Relaxed structures: P-31c Ti6O(10-10) on P63mc GaN(10-10)

1 cell of Ti6O(10-10) on 3 of GaN(10-10), with [1-210] along [0001]; the film is strained by +1.7% and +1.2% in the plane and −0.7% along its normal. The learned potential PET-MAD placed the film on the substrate, for up to three pairs of terminations. DFT then relaxed up to 6 Å on each side of the interface, with the rest of the substrate held and the rest of the film rigid, and the same atoms of each slab alone.

The strained slab of P-31c Ti6O(10-10) alone (6 O and 36 Ti atoms), relaxed in r2SCAN+rVV10:
42
Lattice="0 5.1828 0 -9.5471 0 0 0 0 25.6" pbc="T T F"
Ti -4.842 0.936 7.084
Ti -0.058 1.012 7.064
Ti -7.246 4.142 7.086
Ti -2.484 4.067 7.065
O -1.27 5.13 8.316
Ti -7.257 1.724 8.436
Ti -4.832 3.352 8.436
Ti -2.487 1.696 8.463
Ti -0.053 3.381 8.463
Ti -0.015 0.721 9.851
Ti -4.836 0.85 9.872
O -6.044 2.538 9.935
Ti -7.252 4.225 9.875
Ti -2.526 4.356 9.851
Ti -7.318 1.679 11.317
Ti -2.527 1.712 11.316
Ti -4.768 3.395 11.317
Ti -0.014 3.362 11.316
Ti -4.799 0.797 12.789
Ti -0.034 0.849 12.773
O -1.272 2.536 12.781
Ti -2.501 4.227 12.773
Ti -7.29 4.273 12.793
Ti -7.287 1.639 14.234
Ti -2.525 1.708 14.221
Ti -4.798 3.434 14.233
Ti -0.022 3.366 14.223
O -6.046 5.128 14.232
Ti -4.827 0.842 15.668
Ti -0.036 0.753 15.699
Ti -7.266 4.232 15.664
Ti -2.506 4.32 15.699
Ti -2.523 1.669 17.087
Ti -0.014 3.404 17.091
Ti -7.323 1.604 17.216
Ti -4.769 3.462 17.211
O -1.271 5.127 17.198
Ti -4.872 0.988 18.495
Ti -0.139 1 18.506
Ti -7.215 4.089 18.492
Ti -2.412 4.074 18.503
O -6.045 2.535 18.557

The interface (42 Ga, 42 N, 6 O and 36 Ti atoms), relaxed in r2SCAN+rVV10:
126
Lattice="0 5.1828 0 -9.5471 0 0 0 0 44.8" pbc="T T F"
N -6.364 3.224 7.078
N -3.182 3.224 7.078
N 0.001 3.224 7.078
Ga -6.366 5.015 7.342
Ga -3.183 5.015 7.342
Ga -0.001 5.015 7.342
Ga -7.954 2.605 7.883
Ga -4.772 2.605 7.883
Ga -1.59 2.605 7.883
N -7.957 0.658 7.957
N -4.774 0.658 7.957
N -1.592 0.658 7.957
N -7.955 3.223 9.803
N -4.773 3.223 9.803
N -1.59 3.223 9.803
Ga -7.957 5.163 9.857
Ga -4.774 5.163 9.857
Ga -1.592 5.163 9.857
N -6.367 0.646 10.721
N -3.184 0.646 10.721
N -0.002 0.646 10.721
Ga -9.546 2.606 10.711
Ga -6.364 2.606 10.711
Ga -3.181 2.606 10.711
Ga -6.365 0 12.56
Ga -3.182 0 12.56
Ga 0 0 12.56
N -6.365 3.23 12.56
N -3.182 3.23 12.56
N 0 3.23 12.56
N -7.956 0.639 13.478
N -4.774 0.639 13.478
N -1.591 0.639 13.478
Ga -7.956 2.591 13.478
Ga -4.774 2.591 13.478
Ga -1.591 2.591 13.478
Ga -7.956 0 15.316
Ga -4.774 0 15.316
Ga -1.591 0 15.316
N -7.956 3.23 15.316
N -4.774 3.23 15.316
N -1.591 3.23 15.316
N -6.365 0.639 16.234
N -3.182 0.639 16.234
N 0 0.639 16.234
Ga -6.365 2.591 16.234
Ga -3.182 2.591 16.234
Ga 0 2.591 16.234
Ga -6.365 0 18.072
Ga -3.182 0 18.072
Ga 0 0 18.072
N -6.365 3.23 18.072
N -3.182 3.23 18.072
N 0 3.23 18.072
N -7.956 0.639 18.99
N -4.774 0.639 18.99
N -1.591 0.639 18.99
Ga -7.956 2.591 18.99
Ga -4.774 2.591 18.99
Ga -1.591 2.591 18.99
Ga -1.595 0.02 20.84
N -7.962 3.217 20.824
N -4.761 3.225 20.819
N -1.602 3.249 20.83
Ga -7.966 5.166 20.814
Ga -4.769 5.171 20.811
N -6.367 0.601 21.711
N -9.533 0.655 21.745
N -3.203 0.67 21.732
Ga -6.347 2.546 21.701
Ga -3.179 2.621 21.791
Ga -0.027 2.608 21.75
N -6.341 3.128 23.529
Ga -6.356 5.052 23.504
Ga -9.546 0.043 23.595
Ga -3.2 0.077 23.568
N -3.188 3.304 23.619
N -0.001 3.279 23.589
Ga -7.972 2.489 24.297
N -1.6 0.814 24.365
N -7.877 0.541 24.557
N -4.863 0.556 24.551
Ga -4.716 2.603 24.643
Ga -1.593 2.914 24.797
Ti -6.309 1.093 26.067
O -7.628 2.806 26.201
Ti -1.53 0.752 26.276
Ti -4.093 4.664 26.29
Ti -8.498 4.675 26.459
Ti -8.778 1.965 27.624
Ti -1.536 3.427 27.597
Ti -6.203 3.505 27.572
O -2.753 0 27.711
Ti -3.966 1.798 27.731
Ti -6.304 0.81 28.981
Ti -1.455 0.809 29.106
Ti -8.802 4.305 29.146
Ti -3.999 4.409 29.142
Ti -4.039 1.789 30.532
Ti -1.481 3.341 30.526
Ti -6.291 3.478 30.472
O -7.504 5.181 30.514
Ti -8.729 1.688 30.562
Ti -6.263 0.82 31.971
Ti -1.498 0.87 31.986
O -2.737 2.558 31.982
Ti -3.968 4.25 31.986
Ti -8.759 4.298 31.969
Ti -8.764 1.727 33.437
Ti -3.981 1.715 33.427
Ti -6.253 3.389 33.436
Ti -1.497 3.401 33.432
Ti -1.494 0.778 34.918
Ti -6.302 0.861 34.885
O -7.511 2.558 34.864
Ti -8.713 4.258 34.882
Ti -3.975 4.347 34.918
Ti -8.73 1.717 36.333
Ti -3.976 1.694 36.296
Ti -6.294 3.402 36.333
Ti -1.492 3.432 36.302
O -2.736 5.155 36.448
Ti -6.247 0.941 37.706
Ti -1.517 1.032 37.712
Ti -3.963 4.096 37.708
Ti -8.771 4.176 37.707

The strained slab of P-31c Ti6O(10-10) alone (6 O and 36 Ti atoms), relaxed in r2SCAN+rVV10:
42
Lattice="0 5.1828 0 -9.5471 0 0 0 0 25.6" pbc="T T F"
Ti -6.355 1.041 7.108
Ti -1.601 1.075 7.117
O -7.543 2.598 7.064
Ti -3.939 4.122 7.117
Ti -8.731 4.155 7.107
O -2.77 0.007 8.396
Ti -8.805 1.676 8.391
Ti -6.282 3.52 8.392
Ti -3.996 1.756 8.512
Ti -1.543 3.441 8.512
Ti -1.524 0.81 9.907
Ti -6.328 0.902 9.933
Ti -8.759 4.296 9.933
Ti -4.016 4.387 9.907
O -7.543 0.007 11.368
Ti -8.793 1.697 11.35
Ti -4.033 1.794 11.371
Ti -1.508 3.403 11.372
Ti -6.293 3.502 11.352
Ti -6.297 0.86 12.812
Ti -1.532 0.91 12.827
O -2.771 2.598 12.823
Ti -8.793 4.338 12.81
Ti -4.002 4.289 12.828
Ti -8.799 1.767 14.278
Ti -4.014 1.755 14.269
Ti -6.287 3.429 14.278
Ti -1.531 3.441 14.274
Ti -6.336 0.901 15.727
O -7.545 2.598 15.705
Ti -8.747 4.298 15.724
Ti -1.528 0.818 15.76
Ti -4.009 4.387 15.759
Ti -4.01 1.734 17.137
Ti -1.526 3.472 17.144
Ti -8.764 1.756 17.174
Ti -6.328 3.442 17.174
O -2.769 0.013 17.289
Ti -6.281 0.981 18.547
Ti -3.997 4.136 18.549
Ti -8.805 4.215 18.548
Ti -1.551 1.072 18.554

The interface (42 Ga, 42 N, 6 O and 36 Ti atoms), relaxed in r2SCAN+rVV10:
126
Lattice="0 5.1828 0 -9.5471 0 0 0 0 44.8" pbc="T T F"
N -6.364 3.224 6.691
N -3.182 3.224 6.691
N 0.001 3.224 6.691
Ga -6.366 5.015 6.955
Ga -3.183 5.015 6.955
Ga -0.001 5.015 6.955
Ga -7.954 2.605 7.496
Ga -4.772 2.605 7.496
Ga -1.59 2.605 7.496
N -7.957 0.658 7.57
N -4.774 0.658 7.57
N -1.592 0.658 7.57
N -7.955 3.223 9.416
N -4.773 3.223 9.416
N -1.59 3.223 9.416
Ga -7.957 5.163 9.47
Ga -4.774 5.163 9.47
Ga -1.592 5.163 9.47
N -6.367 0.646 10.334
N -3.184 0.646 10.334
N -0.002 0.646 10.334
Ga -9.546 2.606 10.324
Ga -6.364 2.606 10.324
Ga -3.181 2.606 10.324
Ga -6.365 0 12.173
Ga -3.182 0 12.173
Ga 0 0 12.173
N -6.365 3.23 12.173
N -3.182 3.23 12.173
N 0 3.23 12.173
N -7.956 0.639 13.091
N -4.774 0.639 13.091
N -1.591 0.639 13.091
Ga -7.956 2.591 13.091
Ga -4.774 2.591 13.091
Ga -1.591 2.591 13.091
Ga -7.956 0 14.929
Ga -4.774 0 14.929
Ga -1.591 0 14.929
N -7.956 3.23 14.929
N -4.774 3.23 14.929
N -1.591 3.23 14.929
N -6.365 0.639 15.847
N -3.182 0.639 15.847
N 0 0.639 15.847
Ga -6.365 2.591 15.847
Ga -3.182 2.591 15.847
Ga 0 2.591 15.847
Ga -6.365 0 17.685
Ga -3.182 0 17.685
Ga 0 0 17.685
N -6.365 3.23 17.685
N -3.182 3.23 17.685
N 0 3.23 17.685
N -7.956 0.639 18.603
N -4.774 0.639 18.603
N -1.591 0.639 18.603
Ga -7.956 2.591 18.603
Ga -4.774 2.591 18.603
Ga -1.591 2.591 18.603
Ga -1.564 0.006 20.427
N -7.956 3.224 20.429
N -4.801 3.224 20.444
Ga -7.921 5.171 20.439
Ga -4.814 5.172 20.424
N -1.594 3.236 20.458
N -3.204 0.671 21.242
N -9.503 0.645 21.312
N -6.354 0.607 21.436
Ga -9.534 2.591 21.379
Ga -6.396 2.561 21.371
Ga -3.204 2.616 21.362
Ga -3.198 0.041 23.012
Ga -9.46 5.181 23.133
N -9.516 3.25 23.2
N -6.442 3.172 23.199
N -3.276 3.257 23.226
Ga -6.341 5.115 23.323
N -1.578 0.711 23.767
N -4.658 0.46 24.235
N -7.951 0.588 24.232
Ga -4.967 2.388 24.157
Ga -1.584 2.669 24.16
Ga -7.995 2.686 24.339
Ti -3.559 4.052 25.373
Ti -1.513 0.374 25.636
Ti -8.279 0.781 26.171
Ti -4.055 1.395 26.479
Ti -6.179 3.266 26.697
O -0.191 4.59 26.741
Ti -1.469 2.874 26.895
Ti -8.436 3.769 28.011
O -5.034 2.265 28.091
Ti -3.728 3.951 28.087
Ti -1.402 0.34 28.227
Ti -6.288 0.546 28.158
Ti -3.718 1.403 29.475
Ti -8.519 1.406 29.586
Ti -6.215 3.106 29.571
Ti -1.491 3.12 29.664
Ti -1.429 0.588 31.032
O -0.2 2.279 31.04
Ti -8.51 3.966 31.032
Ti -3.727 4.018 31.048
Ti -6.218 0.542 31.051
Ti -8.499 1.425 32.49
Ti -3.735 1.375 32.505
Ti -1.448 3.13 32.488
Ti -6.205 3.179 32.505
O -4.974 4.87 32.501
Ti -6.207 0.516 33.94
Ti -1.463 0.534 33.975
Ti -3.745 3.986 33.955
Ti -8.521 4.065 33.96
Ti -8.517 1.403 35.378
Ti -6.241 3.066 35.397
Ti -1.429 3.171 35.389
O -0.228 4.897 35.411
Ti -3.713 1.412 35.499
Ti -6.113 0.512 36.776
Ti -1.31 0.744 36.809
Ti -3.777 3.877 36.752
Ti -8.523 4.082 36.829
O -4.994 2.235 36.913
Ti -8.291 1.399 38.127
Ti -6.254 3.169 38.134

The strained slab of P-31c Ti6O(10-10) alone (6 O and 36 Ti atoms), relaxed in r2SCAN+rVV10:
42
Lattice="0 5.1828 0 -9.5471 0 0 0 0 25.92" pbc="T T F"
Ti -1.534 0.578 6.611
Ti -3.519 3.954 6.61
O -0.244 4.819 7.817
Ti -3.749 1.485 7.897
Ti -1.319 3.073 7.887
Ti -8.498 1.208 7.965
Ti -6.187 3.274 7.967
Ti -1.485 0.471 9.331
O -5.024 2.234 9.321
Ti -3.75 3.936 9.326
Ti -8.514 3.981 9.274
Ti -6.201 0.495 9.361
Ti -8.537 1.367 10.769
Ti -3.751 1.412 10.775
Ti -6.255 3.081 10.758
Ti -1.473 3.074 10.79
Ti -6.249 0.5 12.242
Ti -1.46 0.545 12.223
O -0.231 2.236 12.231
Ti -8.541 3.924 12.223
Ti -3.758 3.975 12.239
Ti -3.766 1.333 13.696
Ti -8.531 1.382 13.682
Ti -6.236 3.136 13.697
Ti -1.48 3.088 13.68
O -5.005 4.827 13.692
Ti -6.238 0.474 15.131
Ti -3.777 3.943 15.147
Ti -1.494 0.492 15.166
Ti -8.552 4.022 15.151
Ti -8.548 1.361 16.57
Ti -6.273 3.023 16.589
Ti -1.46 3.129 16.58
O -0.26 4.855 16.602
Ti -3.744 1.37 16.691
Ti -3.808 3.834 17.944
Ti -6.145 0.47 17.967
Ti -1.342 0.701 18
Ti -8.554 4.039 18.021
O -5.025 2.192 18.104
Ti -8.322 1.356 19.318
Ti -6.286 3.126 19.326
